Relaxed crystal structures

Tl2CuVCl6 (P-3m1), relaxed in r2SCAN+U+rVV10:
{"group": "P-3m1", "cell": {"a": 6.876, "c": 5.762}, "sites": [["Tl", "2d", "1/3", "2/3", 0.2667], ["Cu", "1a", 0, 0, 0], ["V", "1b", 0, 0, 0.5], ["Cl", "6i", 0.1652, 0.8348, 0.7381]]}

CsVCl3 (P63/mmc), relaxed in r2SCAN+U+rVV10:
{"group": "P6_3/mmc", "cell": {"a": 7.179, "c": 6.004}, "sites": [["Cs", "2d", "1/3", "2/3", 0.75], ["V", "2a", 0, 0, 0], ["Cl", "6h", 0.1596, 0.3192, 0.25]]}

KVCl3 (P63/mmc), relaxed in r2SCAN+U+rVV10:
{"group": "P6_3/mmc", "cell": {"a": 6.885, "c": 5.927}, "sites": [["K", "2d", "1/3", "2/3", 0.75], ["V", "2a", 0, 0, 0], ["Cl", "6h", 0.1661, 0.3322, 0.25]]}

NaVMoCl6 (P312), relaxed in r2SCAN+U+rVV10:
{"group": "P312", "cell": {"a": 6.428, "c": 6.1}, "sites": [["Na", "1d", "1/3", "2/3", 0.5], ["Mo", "1a", 0, 0, 0], ["V", "1b", 0, 0, 0.5], ["Cl", "6l", 0.3089, 0.0103, 0.2486]]}

NaVMoCl6 (P312), relaxed in r2SCAN+U+rVV10:
{"group": "P312", "cell": {"a": 6.368, "c": 6.331}, "sites": [["Na", "1d", "1/3", "2/3", 0.5], ["Mo", "1a", 0, 0, 0], ["V", "1b", 0, 0, 0.5], ["Cl", "6l", 0.3066, 0.0091, 0.2476]]}

RbVCl3 (P63/mmc), relaxed in r2SCAN+U+rVV10:
{"group": "P6_3/mmc", "cell": {"a": 6.987, "c": 5.953}, "sites": [["Rb", "2d", "1/3", "2/3", 0.75], ["V", "2a", 0, 0, 0], ["Cl", "6h", 0.1639, 0.3278, 0.25]]}

Rb2TiVCl6 (P-3m1), relaxed in r2SCAN+U+rVV10:
{"group": "P-3m1", "cell": {"a": 6.989, "c": 6.148}, "sites": [["Rb", "2d", "1/3", "2/3", 0.259], ["Ti", "1a", 0, 0, 0], ["V", "1b", 0, 0, 0.5], ["Cl", "6i", 0.1643, 0.8357, 0.7423]]}

VTcCl6 (P-31m), relaxed in r2SCAN+U+rVV10:
{"group": "P-31m", "cell": {"a": 6.13, "c": 5.856}, "sites": [["Tc", "1a", 0, 0, 0], ["V", "1b", 0, 0, 0.5], ["Cl", "6k", 0.3103, 0, 0.2417]]}

VTcCl6 (P-31m), relaxed in r2SCAN+U+rVV10:
{"group": "P-31m", "cell": {"a": 6.098, "c": 6.204}, "sites": [["Tc", "1a", 0, 0, 0], ["V", "1b", 0, 0, 0.5], ["Cl", "6k", 0.3071, 0, 0.2343]]}

VReCl6 (P-31m), relaxed in r2SCAN+U+rVV10:
{"group": "P-31m", "cell": {"a": 6.139, "c": 5.866}, "sites": [["Re", "1a", 0, 0, 0], ["V", "1b", 0, 0, 0.5], ["Cl", "6k", 0.3106, 0, 0.2399]]}

NaVWCl6 (P312), relaxed in r2SCAN+U+rVV10:
{"group": "P312", "cell": {"a": 6.426, "c": 6.086}, "sites": [["Na", "1d", "1/3", "2/3", 0.5], ["W", "1a", 0, 0, 0], ["V", "1b", 0, 0, 0.5], ["Cl", "6l", 0.3093, 0.0104, 0.2478]]}

NaVWCl6 (P-31c), relaxed in r2SCAN+U+rVV10:
{"group": "P-31c", "cell": {"a": 6.416, "c": 12.16}, "sites": [["Na", "2c", "1/3", "2/3", 0.25], ["W", "2b", 0, 0, 0], ["V", "2a", 0, 0, 0.25], ["Cl", "12i", 0.3114, 0.0136, 0.1239]]}

TlVCl3 (P63/mmc), relaxed in r2SCAN+U+rVV10:
{"group": "P6_3/mmc", "cell": {"a": 6.887, "c": 5.932}, "sites": [["Tl", "2d", "1/3", "2/3", 0.75], ["V", "2a", 0, 0, 0], ["Cl", "6h", 0.1659, 0.3318, 0.25]]}

VReCl6 (P-31m), relaxed in HSE06:
{"group": "P-31m", "cell": {"a": 7.021, "c": 5.882}, "sites": [["Re", "1a", 0, 0, 0], ["V", "1b", 0, 0, 0.5], ["Cl", "6k", 0.2704, 0, 0.2399]]}

RbVCl3 (P63/mmc), relaxed in HSE06:
{"group": "P6_3/mmc", "cell": {"a": 7.173, "c": 6.038}, "sites": [["Rb", "2d", "1/3", "2/3", 0.75], ["V", "2a", 0, 0, 0], ["Cl", "6h", 0.1586, 0.3172, 0.25]]}
